Relaxed structures: I4/mmm Ba2HfS4(101) on R-3m Ca2PI(0001)

4 cells of Ba2HfS4(101) on 10 of Ca2PI(0001), with [11-1] along [1-210]; the film is strained by +1.4% and −3.2% in the plane and +0.7% along its normal. The learned potential PET-MAD placed the film on the substrate, for up to three pairs of terminations. DFT then relaxed up to 6 Å on each side of the interface, with the rest of the substrate held and the rest of the film rigid, and the same atoms of each slab alone.

The interface (40 Ba, 60 Ca, 20 Hf, 30 I, 30 P and 80 S atoms), relaxed in r2SCAN+rVV10:
260
Lattice="-8.578 0 0 2.1445 -18.572 0 0 0 60.48" pbc="T T F"
I -0.126 -17.408 7.153
I -2.27 -13.694 7.153
I -4.415 -9.979 7.153
I -6.559 -6.265 7.153
I -0.126 -2.551 7.153
Ca -0.139 -14.941 9.2
Ca -2.283 -11.226 9.2
Ca -4.428 -7.512 9.2
Ca -6.572 -3.798 9.2
Ca -0.139 -0.083 9.2
Ca -2.04 -18.517 9.379
Ca -4.184 -14.802 9.379
Ca -6.329 -11.088 9.379
Ca 0.105 -7.373 9.379
Ca -2.04 -3.659 9.379
P -6.433 -16.097 10.585
P 0 -12.382 10.585
P -2.144 -8.668 10.585
P -4.289 -4.954 10.585
P -6.433 -1.239 10.585
P -2.151 -16.102 10.821
P -4.295 -12.388 10.821
P -6.44 -8.674 10.821
P -0.006 -4.959 10.821
P -2.15 -1.245 10.821
Ca -4.344 -17.368 12.062
Ca 0.048 -17.309 12.142
Ca -6.488 -13.654 12.062
Ca -2.096 -13.595 12.142
Ca -4.241 -9.881 12.142
Ca -0.055 -9.94 12.062
Ca -6.385 -6.166 12.142
Ca -2.199 -6.225 12.062
Ca -4.344 -2.511 12.062
Ca 0.048 -2.452 12.142
I -4.289 -14.858 14.375
I 0 -14.858 14.375
I -6.434 -11.143 14.375
I -2.144 -11.143 14.375
I -4.289 -7.429 14.375
I 0 -7.429 14.375
I -6.433 -3.714 14.375
I -2.144 -3.714 14.375
I -4.289 0 14.375
I 0 0 14.375
Ca -6.434 -16.096 16.658
Ca -2.144 -16.096 16.658
Ca -4.289 -12.381 16.658
Ca 0 -12.381 16.658
Ca -6.434 -8.667 16.658
Ca -2.144 -8.667 16.658
Ca -4.289 -4.952 16.658
Ca 0 -4.952 16.658
Ca -6.434 -1.238 16.658
Ca -2.144 -1.238 16.658
P -4.289 -17.334 18.065
P 0 -17.334 18.065
P -6.434 -13.619 18.065
P -2.145 -13.619 18.065
P -4.289 -9.905 18.065
P 0 -9.905 18.065
P -6.434 -6.191 18.065
P -2.144 -6.191 18.065
P -4.289 -2.476 18.065
P 0 -2.476 18.065
Ca -4.289 -14.858 19.472
Ca 0 -14.858 19.472
Ca -6.434 -11.143 19.472
Ca -2.144 -11.143 19.472
Ca -4.289 -7.429 19.472
Ca 0 -7.429 19.472
Ca -6.433 -3.714 19.472
Ca -2.144 -3.714 19.472
Ca -4.289 0 19.472
Ca 0 0 19.472
I -6.434 -16.096 21.755
I -2.144 -16.096 21.755
I -4.289 -12.381 21.755
I 0 -12.381 21.755
I -6.434 -8.667 21.755
I -2.144 -8.667 21.755
I -4.289 -4.952 21.755
I 0 -4.952 21.755
I -6.434 -1.238 21.755
I -2.144 -1.238 21.755
Ca -4.26 -9.913 23.909
Ca -0.032 -9.902 23.913
Ca -6.483 -13.675 23.989
Ca -2.146 -13.624 24.049
Ca -6.402 -6.177 23.986
Ca -2.098 -6.197 24.008
Ca -4.269 -17.311 24.109
Ca -0.04 -17.298 24.118
Ca -4.293 -2.46 24.139
Ca 0.026 -2.508 24.101
P -6.468 -11.133 25.162
P -4.226 -7.491 25.332
P 0.049 -7.439 25.339
P -0.037 -14.859 25.419
P -2.137 -11.092 25.358
P -4.312 -14.824 25.491
P -6.425 -3.691 25.506
P -0.005 -0.003 25.487
P -2.151 -18.567 25.626
P -2.113 -3.778 25.561
Ca -4.389 -12.242 26.659
Ca -6.417 -8.708 26.702
Ca -4.331 -5.1 26.716
Ca 0.007 -12.365 26.763
Ca -2.027 -8.615 26.845
Ca -2.09 -1.288 26.816
Ca -6.376 -16.116 26.939
Ca 0.128 -5.164 26.976
Ca -6.492 -1.131 27.015
Ca -2.285 -16.056 27.098
I -6.539 -11.064 28.925
I -5.966 -6.408 28.91
I -0.019 -2.651 29.002
I 0.088 -15.523 29.137
I -2.412 -12.108 29.055
S -4.575 -16.893 29.23
S -1.514 -7.432 29.387
Ba -5.672 -13.953 30.725
Ba -4.075 -9.114 30.739
Ba 1.315 -18.286 30.819
Ba -2.604 -4.711 30.779
S -1.588 -18.133 31.319
S -5.298 -3.741 31.499
Hf -3.704 -17.104 31.679
S -6.835 -8.536 31.7
S -2.881 -14.767 31.791
S 0.257 -13.099 31.837
Hf -0.544 -7.779 31.785
S 0.179 -5.399 31.858
S -1.438 -10.062 32
S -6.899 -0.758 32.047
Hf -2.054 -12.444 32.067
Hf -7.563 -3.109 32.094
S -4.502 -11.698 32.552
S -1.397 -2.38 32.603
S -6.096 -16.233 32.757
S -2.953 -6.984 32.786
Ba -4.178 -1.599 33.734
Ba -0.386 -15.537 33.808
Ba -7.309 -10.845 33.792
Ba -5.816 -6.269 33.76
S -3.205 -17.195 34.29
S -1.798 -12.574 34.447
S -0.096 -7.868 34.364
S -7.108 -3.279 34.415
Ba -4.425 -14.328 34.993
Ba -1.22 -5.017 35.04
Ba -2.761 -9.551 35.05
Ba -8.114 -0.245 35.073
S -0.244 -18.149 35.982
S 1.364 -13.506 35.982
S -5.606 -8.863 35.982
S -3.997 -4.22 35.982
Hf -2.558 -17.428 36.729
S -1.762 -15.104 36.727
Hf -0.949 -12.785 36.729
S -0.154 -10.46 36.727
Hf 0.659 -8.142 36.729
S -7.123 -5.817 36.727
Hf -6.311 -3.499 36.729
S -5.515 -1.175 36.727
S -4.867 -16.694 37.488
S -3.259 -12.051 37.488
S -1.65 -7.408 37.488
S -0.042 -2.765 37.488
Ba 0.933 -15.945 38.434
Ba -6.037 -11.302 38.434
Ba -4.429 -6.659 38.434
Ba -2.82 -2.015 38.434
S -1.869 -17.636 39.097
S -0.261 -12.992 39.097
S -7.23 -8.35 39.097
S -5.622 -3.707 39.097
Ba -3.058 -14.678 39.756
Ba -1.449 -10.035 39.756
Ba 0.159 -5.392 39.756
Ba -6.811 -0.749 39.756
S 1.141 -18.562 40.714
S -5.829 -13.919 40.714
S -4.22 -9.277 40.714
S -2.612 -4.633 40.714
Hf -1.172 -17.842 41.461
S -0.377 -15.517 41.459
Hf 0.436 -13.199 41.461
S 1.232 -10.874 41.459
Hf -6.534 -8.556 41.461
S -5.738 -6.231 41.459
Hf -4.925 -3.913 41.461
S -4.129 -1.588 41.459
S -3.482 -17.108 42.22
S -1.873 -12.465 42.22
S -0.265 -7.822 42.22
S -7.234 -3.179 42.22
Ba -6.26 -16.358 43.166
Ba -4.652 -11.715 43.166
Ba -3.043 -7.072 43.166
Ba -1.435 -2.429 43.166
S -0.484 -18.049 43.829
S 1.125 -13.406 43.829
S -5.845 -8.763 43.829
S -4.236 -4.12 43.829
Ba -1.672 -15.091 44.488
Ba -0.064 -10.448 44.488
Ba -7.033 -5.805 44.488
Ba -5.425 -1.162 44.488
S -4.443 -14.333 45.447
S -2.835 -9.69 45.447
S -1.226 -5.047 45.447
S -8.196 -0.404 45.447
Hf 0.213 -18.256 46.194
S 1.009 -15.931 46.191
Hf -6.756 -13.613 46.194
S -5.961 -11.288 46.191
Hf -5.148 -8.97 46.194
S -4.353 -6.645 46.191
Hf -3.54 -4.327 46.194
S -2.744 -2.002 46.191
S -2.096 -17.522 46.952
S -0.488 -12.879 46.952
S -7.457 -8.236 46.952
S -5.849 -3.593 46.952
Ba -4.854 -16.638 47.869
Ba -3.35 -12.292 47.866
Ba -1.637 -7.352 47.869
Ba -0.133 -3.006 47.866
S 1.174 -18.555 48.456
S -4.187 -9.269 48.456
S -6.057 -13.824 48.579
S -2.84 -4.538 48.579
Ba -0.259 -15.477 49.17
Ba -5.62 -6.191 49.17
Ba 1.244 -10.938 49.278
Ba -4.117 -1.652 49.278
S -3.132 -14.771 50.049
S 0.085 -5.485 50.049
S -1.497 -10.184 50.795
Hf -3.909 -9.367 50.78
S -6.859 -0.898 50.795
Hf -0.693 -0.081 50.78
S -6.202 -16.4 50.936
S -2.985 -7.114 50.936
S -4.643 -11.687 50.983
S -1.426 -2.401 50.983
Hf -5.534 -14.014 51.2
Hf -2.318 -4.728 51.2
S -0.771 -17.868 51.357
S 0.728 -13.291 51.424
S -6.132 -8.582 51.357
S -4.633 -4.005 51.424
Ba -3.487 -17.012 52.211
Ba -0.271 -7.726 52.211
Ba -2.084 -12.834 52.259
Ba -7.445 -3.548 52.259
S -4.523 -14.371 53.361
S -1.306 -5.085 53.361

The strained slab of I4/mmm Ba2HfS4(101) alone (40 Ba, 20 Hf and 80 S atoms), relaxed in r2SCAN+rVV10:
140
Lattice="-8.578 0 0 2.1445 -18.572 0 0 0 38.4" pbc="T T F"
S -4.745 -16.685 7.295
S -1.529 -7.399 7.295
Ba 1.377 -18.221 8.385
Ba -5.787 -14.026 8.426
Ba -3.984 -8.935 8.385
Ba -2.571 -4.74 8.426
S -1.435 -17.738 9.221
S -6.796 -8.452 9.221
S 0.062 -13.175 9.278
S -5.299 -3.889 9.278
Hf -3.751 -17.025 9.454
Hf -0.534 -7.739 9.454
S -3.086 -14.64 9.735
S -1.432 -10.066 9.692
S 0.13 -5.354 9.736
S -6.793 -0.78 9.693
Hf -2.148 -12.391 9.879
S -4.567 -11.572 9.859
Hf -7.509 -3.105 9.879
S -1.351 -2.286 9.858
S -6.155 -16.263 10.599
S -2.939 -6.977 10.599
Ba -7.306 -10.812 11.366
Ba -4.09 -1.526 11.365
Ba -0.446 -15.567 11.48
Ba -5.808 -6.281 11.48
S -3.225 -17.22 12.088
S -0.008 -7.934 12.088
S -1.849 -12.488 12.198
S -7.211 -3.202 12.198
Ba -4.426 -14.399 12.797
Ba -2.711 -9.459 12.803
Ba -1.209 -5.113 12.797
Ba -8.072 -0.172 12.803
S -0.212 -18.153 13.721
S 1.396 -13.51 13.721
S -5.573 -8.867 13.721
S -3.965 -4.224 13.721
Hf -2.526 -17.432 14.468
S -1.73 -15.107 14.465
Hf -0.917 -12.789 14.468
S -0.121 -10.464 14.465
Hf 0.691 -8.146 14.468
S -7.091 -5.822 14.465
Hf -6.278 -3.503 14.468
S -5.483 -1.179 14.465
S -4.835 -16.698 15.226
S -3.226 -12.055 15.226
S -1.618 -7.412 15.226
S -0.01 -2.769 15.226
Ba 0.965 -15.948 16.172
Ba -6.005 -11.306 16.172
Ba -4.397 -6.662 16.172
Ba -2.788 -2.019 16.172
S -1.837 -17.64 16.835
S -0.228 -12.997 16.835
S -7.198 -8.354 16.835
S -5.59 -3.711 16.835
Ba -3.026 -14.682 17.494
Ba -1.417 -10.039 17.494
Ba 0.191 -5.396 17.494
Ba -6.778 -0.753 17.494
S 1.173 -18.567 18.453
S -5.796 -13.924 18.453
S -4.188 -9.28 18.453
S -2.58 -4.638 18.453
Hf -1.14 -17.846 19.2
S -0.344 -15.521 19.197
Hf 0.468 -13.203 19.2
S -7.314 -10.878 19.197
Hf -6.501 -8.56 19.2
S -5.706 -6.235 19.197
Hf -4.893 -3.917 19.2
S -4.097 -1.592 19.197
S -3.45 -17.112 19.959
S -1.841 -12.469 19.959
S -0.233 -7.826 19.959
S -7.202 -3.183 19.959
Ba -6.228 -16.362 20.904
Ba -4.62 -11.719 20.904
Ba -3.011 -7.076 20.904
Ba -1.403 -2.433 20.904
S -0.451 -18.053 21.567
S 1.157 -13.41 21.567
S -5.813 -8.767 21.567
S -4.204 -4.124 21.567
Ba -1.64 -15.095 22.226
Ba -0.032 -10.452 22.226
Ba -7.001 -5.809 22.226
Ba -5.393 -1.166 22.226
S -4.411 -14.337 23.185
S -2.803 -9.694 23.185
S -1.194 -5.051 23.185
S -8.164 -0.408 23.185
Hf 0.245 -18.26 23.932
S 1.041 -15.935 23.929
Hf -6.724 -13.617 23.932
S -5.929 -11.292 23.929
Hf -5.116 -8.974 23.932
S -4.32 -6.649 23.929
Hf -3.507 -4.331 23.932
S -2.712 -2.006 23.929
S -2.064 -17.526 24.691
S -0.456 -12.883 24.691
S -7.425 -8.24 24.691
S -5.817 -3.597 24.691
Ba -4.821 -16.642 25.608
Ba -3.318 -12.296 25.605
Ba -1.604 -7.356 25.608
Ba -0.101 -3.01 25.605
S 1.207 -18.559 26.195
S -4.155 -9.273 26.195
S -6.024 -13.828 26.318
S -2.808 -4.542 26.318
Ba -0.227 -15.481 26.909
Ba -5.588 -6.195 26.909
Ba -7.302 -10.942 27.016
Ba -4.085 -1.656 27.016
S -3.1 -14.775 27.787
S 0.117 -5.489 27.787
S -1.465 -10.188 28.534
Hf -3.877 -9.371 28.518
S -6.826 -0.902 28.534
Hf -0.66 -0.085 28.518
S -6.169 -16.404 28.674
S -4.611 -11.691 28.721
S -2.953 -7.118 28.674
S -1.394 -2.405 28.721
Hf -5.502 -14.018 28.938
Hf -2.285 -4.732 28.938
S -0.739 -17.872 29.095
S -6.1 -8.586 29.095
S 0.76 -13.295 29.162
S -4.601 -4.009 29.162
Ba -3.455 -17.016 29.949
Ba -0.238 -7.73 29.949
Ba -2.052 -12.838 29.998
Ba -7.413 -3.552 29.998
S -4.491 -14.375 31.099
S -1.274 -5.089 31.099

The interface (40 Ba, 60 Ca, 20 Hf, 30 I, 30 P and 80 S atoms), relaxed in r2SCAN+rVV10:
260
Lattice="-8.578 0 0 2.1445 -18.572 0 0 0 60.48" pbc="T T F"
I -0.126 -17.408 7.14
I -2.27 -13.694 7.14
I -4.415 -9.979 7.14
I -6.559 -6.265 7.14
I -0.126 -2.551 7.14
Ca -0.139 -14.941 9.187
Ca -2.283 -11.226 9.187
Ca -4.428 -7.512 9.187
Ca -6.572 -3.798 9.187
Ca -0.139 -0.083 9.187
Ca -2.04 -18.517 9.365
Ca -4.184 -14.802 9.365
Ca -6.329 -11.088 9.365
Ca 0.105 -7.373 9.365
Ca -2.04 -3.659 9.365
P -6.433 -16.097 10.572
P 0 -12.382 10.572
P -2.144 -8.668 10.572
P -4.289 -4.954 10.572
P -6.433 -1.239 10.572
P -2.151 -16.102 10.808
P -4.295 -12.388 10.808
P -6.44 -8.674 10.808
P -0.006 -4.959 10.808
P -2.15 -1.245 10.808
Ca -4.344 -17.368 12.049
Ca -6.488 -13.654 12.049
Ca -0.055 -9.94 12.049
Ca -2.199 -6.225 12.049
Ca -4.344 -2.511 12.049
Ca 0.048 -17.309 12.128
Ca -2.096 -13.595 12.128
Ca -4.241 -9.881 12.128
Ca -6.385 -6.166 12.128
Ca 0.048 -2.452 12.128
I -4.289 -14.858 14.362
I 0 -14.858 14.362
I -6.434 -11.143 14.362
I -2.144 -11.143 14.362
I -4.289 -7.429 14.362
I 0 -7.429 14.362
I -6.433 -3.714 14.362
I -2.144 -3.714 14.362
I -4.289 0 14.362
I 0 0 14.362
Ca -6.434 -16.096 16.645
Ca -2.144 -16.096 16.645
Ca -4.289 -12.381 16.645
Ca 0 -12.381 16.645
Ca -6.434 -8.667 16.645
Ca -2.144 -8.667 16.645
Ca -4.289 -4.952 16.645
Ca 0 -4.952 16.645
Ca -6.434 -1.238 16.645
Ca -2.144 -1.238 16.645
P -4.289 -17.334 18.052
P 0 -17.334 18.052
P -6.434 -13.619 18.052
P -2.145 -13.619 18.052
P -4.289 -9.905 18.052
P 0 -9.905 18.052
P -6.434 -6.191 18.052
P -2.144 -6.191 18.052
P -4.289 -2.476 18.052
P 0 -2.476 18.052
Ca -4.289 -14.858 19.459
Ca 0 -14.858 19.459
Ca -6.434 -11.143 19.459
Ca -2.144 -11.143 19.459
Ca -4.289 -7.429 19.459
Ca 0 -7.429 19.459
Ca -6.433 -3.714 19.459
Ca -2.144 -3.714 19.459
Ca -4.289 0 19.459
Ca 0 0 19.459
I -6.434 -16.096 21.742
I -2.144 -16.096 21.742
I -4.289 -12.381 21.742
I 0 -12.381 21.742
I -6.434 -8.667 21.742
I -2.144 -8.667 21.742
I -4.289 -4.952 21.742
I 0 -4.952 21.742
I -6.434 -1.238 21.742
I -2.144 -1.238 21.742
Ca -4.349 -9.949 23.897
Ca 0.003 -9.907 23.949
Ca -6.482 -6.135 23.919
Ca -2.131 -6.115 23.978
Ca -0.013 -2.469 24.031
Ca -4.226 -17.282 24.082
Ca -0.004 -17.311 24.076
Ca -2.162 -13.753 24.082
Ca -6.413 -13.717 24.141
Ca -4.244 -2.441 24.085
P -4.307 -7.402 25.173
P -2.17 -11.156 25.257
P -6.408 -18.548 25.358
P -6.478 -11.158 25.448
P -0.052 -7.444 25.378
P -6.416 -3.662 25.365
P -4.237 -0.001 25.518
P -4.277 -14.877 25.621
P 0.014 -14.939 25.558
P -2.148 -3.719 25.572
Ca -0.102 -12.417 26.612
Ca -2.299 -8.696 26.601
Ca -6.364 -8.553 26.699
Ca -4.408 -5.07 26.731
Ca -4.228 -12.268 26.849
Ca 0.123 -4.995 26.819
Ca -6.473 -1.076 26.799
Ca -1.997 -1.164 26.897
Ca -6.357 -16.276 27.057
Ca -2.175 -16.209 27.195
I -4.355 -9.726 28.686
I -6.424 -6.247 28.858
I -8.192 -2.635 28.868
I -1.913 -13.215 29.042
S -4.111 -17.46 29.134
I 0.08 -17.47 29.169
Ba -4.973 -1.637 30.505
Ba 0.537 -10.995 30.68
S -3.68 -6.898 31.316
S -5.366 -11.785 31.432
S -2.288 -2.387 31.44
S -2.232 -10.078 31.509
Hf -4.346 -17.125 31.629
S -0.424 -5.483 31.618
S -3.909 -14.751 31.764
Hf 0.044 -3.09 31.831
S -7.808 -0.635 31.796
Hf -3.031 -12.421 31.865
Hf -1.523 -7.661 31.9
S -6.135 -3.564 32.542
S -2.366 -17.945 32.62
S 0.78 -8.67 32.568
S -0.705 -13.082 32.675
Ba -4.878 -9.15 33.372
Ba -3.349 -4.59 33.49
Ba -1.718 -0.031 33.638
Ba -6.46 -13.778 33.675
S -5.445 -16.767 34.014
S -3.588 -12.149 34.2
S -2.007 -7.565 34.208
S -0.462 -2.981 34.199
Ba -7.834 -5.878 34.738
Ba -2.514 -15.155 34.792
Ba -6.307 -1.196 34.807
Ba -0.881 -10.499 34.858
S 0.262 -15.862 35.844
S -6.67 -11.227 35.801
S -5.058 -6.567 35.754
S -3.462 -1.881 35.808
Hf -5.978 -16.615 36.529
S -5.165 -14.297 36.526
Hf -4.369 -11.972 36.529
S -3.557 -9.654 36.526
Hf -2.761 -7.329 36.529
S -1.948 -5.011 36.526
Hf -1.153 -2.686 36.529
S -0.34 -0.368 36.526
S -3.668 -17.349 37.288
S -2.06 -12.706 37.288
S -0.451 -8.063 37.288
S -7.421 -3.42 37.288
Ba -0.89 -18.099 38.233
Ba 0.719 -13.456 38.233
Ba -6.251 -8.813 38.233
Ba -4.643 -4.17 38.233
S -6.666 -16.408 38.896
S -5.058 -11.765 38.896
S -3.449 -7.122 38.896
S -1.841 -2.479 38.896
Ba -3.869 -14.723 39.555
Ba -2.261 -10.08 39.555
Ba -0.653 -5.437 39.555
Ba -7.622 -0.794 39.555
S -1.098 -15.481 40.514
S 0.51 -10.838 40.514
S -6.46 -6.195 40.514
S -4.851 -1.552 40.514
S 0.419 -18.526 41.258
Hf 1.215 -16.201 41.261
S -6.55 -13.883 41.258
Hf -5.755 -11.558 41.261
S -4.942 -9.24 41.258
Hf -4.146 -6.915 41.261
S -3.334 -4.597 41.258
Hf -2.538 -2.272 41.261
S -5.054 -16.935 42.02
S -3.445 -12.292 42.02
S -1.837 -7.649 42.02
S -0.229 -3.006 42.02
Ba -2.275 -17.685 42.965
Ba -0.667 -13.042 42.965
Ba 0.941 -8.399 42.965
Ba -6.028 -3.756 42.965
S 0.526 -15.994 43.628
S -6.443 -11.351 43.628
S -4.835 -6.708 43.628
S -3.227 -2.065 43.628
Ba -5.255 -14.309 44.287
Ba -3.646 -9.666 44.287
Ba -2.038 -5.023 44.287
Ba -0.43 -0.38 44.287
S -2.484 -15.067 45.246
S -0.875 -10.424 45.246
S -7.845 -5.781 45.246
S -6.237 -1.138 45.246
S -0.966 -18.112 45.99
Hf -0.17 -15.787 45.993
S 0.642 -13.469 45.99
Hf -7.14 -11.144 45.993
S -6.327 -8.826 45.99
Hf -5.532 -6.501 45.993
S -4.719 -4.183 45.99
Hf -3.923 -1.858 45.993
S -6.439 -16.521 46.752
S -4.831 -11.878 46.752
S -3.222 -7.235 46.752
S -1.614 -2.592 46.752
Ba -3.661 -17.271 47.697
Ba -2.052 -12.628 47.697
Ba -0.444 -7.985 47.697
Ba -7.413 -3.342 47.697
S -0.871 -15.608 48.381
S 0.778 -10.896 48.387
S -6.232 -6.322 48.381
S -4.583 -1.61 48.387
Ba 0.328 -18.487 48.89
Ba -5.033 -9.201 48.89
Ba -6.686 -13.911 48.956
Ba -3.47 -4.625 48.956
S -3.87 -14.749 49.898
S -2.215 -9.868 49.889
S -0.653 -5.463 49.898
S -7.576 -0.582 49.889
S -0.812 -13.038 50.509
S -6.173 -3.752 50.509
S -2.162 -17.769 50.812
S -7.523 -8.483 50.812
Hf -1.552 -15.403 50.876
Hf 0.059 -10.72 50.861
Hf -6.913 -6.117 50.876
Hf -5.302 -1.434 50.861
S 0.865 -15.909 51.512
S -6.354 -11.812 51.517
S -4.497 -6.623 51.512
S -3.137 -2.526 51.517
Ba -3.4 -12.142 51.869
Ba -0.183 -2.856 51.869
Ba -4.859 -16.874 52.092
Ba -1.642 -7.588 52.092
S -2.409 -14.847 53.138
S -0.936 -10.614 53.131
S -7.771 -5.561 53.138
S -6.297 -1.328 53.131
Ba 0.368 -13.445 53.359
Ba -4.993 -4.16 53.359

The strained slab of I4/mmm Ba2HfS4(101) alone (40 Ba, 20 Hf and 80 S atoms), relaxed in r2SCAN+rVV10:
140
Lattice="-8.578 0 0 2.1445 -18.572 0 0 0 38.4" pbc="T T F"
S -3.532 -17.459 7.259
Ba -4.886 -1.628 8.206
Ba 0.455 -10.933 8.324
S -2.371 -10.045 8.915
S -5.429 -11.654 9.139
S -3.82 -6.874 9.147
S -2.157 -2.373 9.104
S -0.439 -5.519 9.346
Hf -4.198 -17.144 9.445
S -7.743 -0.703 9.417
S -3.906 -14.68 9.558
Hf -1.641 -7.669 9.607
Hf -3.136 -12.352 9.666
Hf 0.09 -3.115 9.682
S -0.75 -12.999 10.213
S 0.645 -8.727 10.342
S -6.102 -3.603 10.278
S -2.342 -17.982 10.68
Ba -4.974 -9.119 11.134
Ba -3.346 -4.575 11.245
Ba -6.508 -13.761 11.384
Ba -1.657 -0.056 11.376
S -5.497 -16.776 11.804
S -2.08 -7.607 11.95
S -3.588 -12.072 11.967
S -0.448 -3.018 11.981
Ba -7.885 -5.944 12.505
Ba -2.563 -15.191 12.579
Ba -0.897 -10.479 12.644
Ba -6.311 -1.204 12.593
S -6.699 -11.239 13.544
S -5.106 -6.57 13.541
S 0.224 -15.825 13.632
S -3.477 -1.918 13.559
Hf -6.019 -16.619 14.299
S -5.206 -14.301 14.296
Hf -4.411 -11.976 14.299
S -3.598 -9.658 14.296
Hf -2.802 -7.333 14.299
S -1.99 -5.015 14.296
Hf -1.194 -2.69 14.299
S -0.381 -0.372 14.296
S -3.71 -17.353 15.057
S -2.101 -12.71 15.057
S -0.493 -8.067 15.057
S -7.463 -3.424 15.057
Ba -0.931 -18.102 16.003
Ba 0.677 -13.46 16.003
Ba -6.293 -8.816 16.003
Ba -4.684 -4.174 16.003
S 1.87 -16.412 16.666
S -5.099 -11.769 16.666
S -3.491 -7.125 16.666
S -1.883 -2.483 16.666
Ba -3.911 -14.726 17.325
Ba -2.302 -10.084 17.325
Ba -0.694 -5.441 17.325
Ba -7.664 -0.797 17.325
S -1.14 -15.485 18.284
S 0.468 -10.842 18.284
S -6.501 -6.199 18.284
S -4.893 -1.556 18.284
S 0.378 -18.53 19.028
Hf 1.173 -16.205 19.031
S -6.592 -13.887 19.028
Hf -5.796 -11.562 19.031
S -4.984 -9.244 19.028
Hf -4.188 -6.919 19.031
S -3.375 -4.601 19.028
Hf -2.579 -2.276 19.031
S -5.095 -16.939 19.79
S -3.487 -12.296 19.79
S -1.878 -7.653 19.79
S -0.27 -3.01 19.79
Ba -2.317 -17.689 20.735
Ba -0.708 -13.046 20.735
Ba 0.9 -8.403 20.735
Ba -6.07 -3.76 20.735
S 0.485 -15.998 21.398
S -6.485 -11.355 21.398
S -4.877 -6.712 21.398
S -3.268 -2.069 21.398
Ba -5.296 -14.313 22.057
Ba -3.688 -9.67 22.057
Ba -2.079 -5.027 22.057
Ba -0.471 -0.384 22.057
S -2.525 -15.071 23.016
S -0.917 -10.428 23.016
S -7.887 -5.785 23.016
S -6.278 -1.142 23.016
S -1.008 -18.116 23.76
Hf -0.212 -15.791 23.763
S 0.601 -13.473 23.76
Hf -7.182 -11.148 23.763
S -6.369 -8.83 23.76
Hf -5.573 -6.505 23.763
S -4.761 -4.187 23.76
Hf -3.965 -1.862 23.763
S -6.481 -16.525 24.522
S -4.872 -11.882 24.522
S -3.264 -7.239 24.522
S -1.655 -2.596 24.522
Ba -3.702 -17.275 25.467
Ba -2.094 -12.632 25.467
Ba -0.485 -7.989 25.467
Ba -7.455 -3.346 25.467
S -0.912 -15.612 26.151
S 0.737 -10.9 26.157
S -6.274 -6.326 26.151
S -4.625 -1.614 26.157
Ba 0.287 -18.491 26.66
Ba -6.728 -13.915 26.726
Ba -5.074 -9.205 26.66
Ba -3.511 -4.629 26.726
S -3.911 -14.752 27.668
S -2.257 -9.872 27.659
S -0.694 -5.467 27.668
S -7.618 -0.586 27.659
S -0.854 -13.042 28.279
S -6.215 -3.756 28.279
S -2.203 -17.773 28.582
Hf -1.593 -15.406 28.646
Hf 0.018 -10.724 28.631
S -7.564 -8.487 28.582
Hf -6.954 -6.12 28.646
Hf -5.343 -1.438 28.631
S 0.823 -15.913 29.282
S -6.395 -11.816 29.287
S -4.538 -6.627 29.282
S -3.178 -2.53 29.287
Ba -3.442 -12.146 29.639
Ba -0.225 -2.86 29.639
Ba -4.9 -16.878 29.862
Ba -1.684 -7.592 29.862
S -2.451 -14.851 30.908
S -0.977 -10.617 30.901
S -7.812 -5.565 30.908
S -6.339 -1.331 30.901
Ba 0.327 -13.449 31.129
Ba -5.035 -4.163 31.129
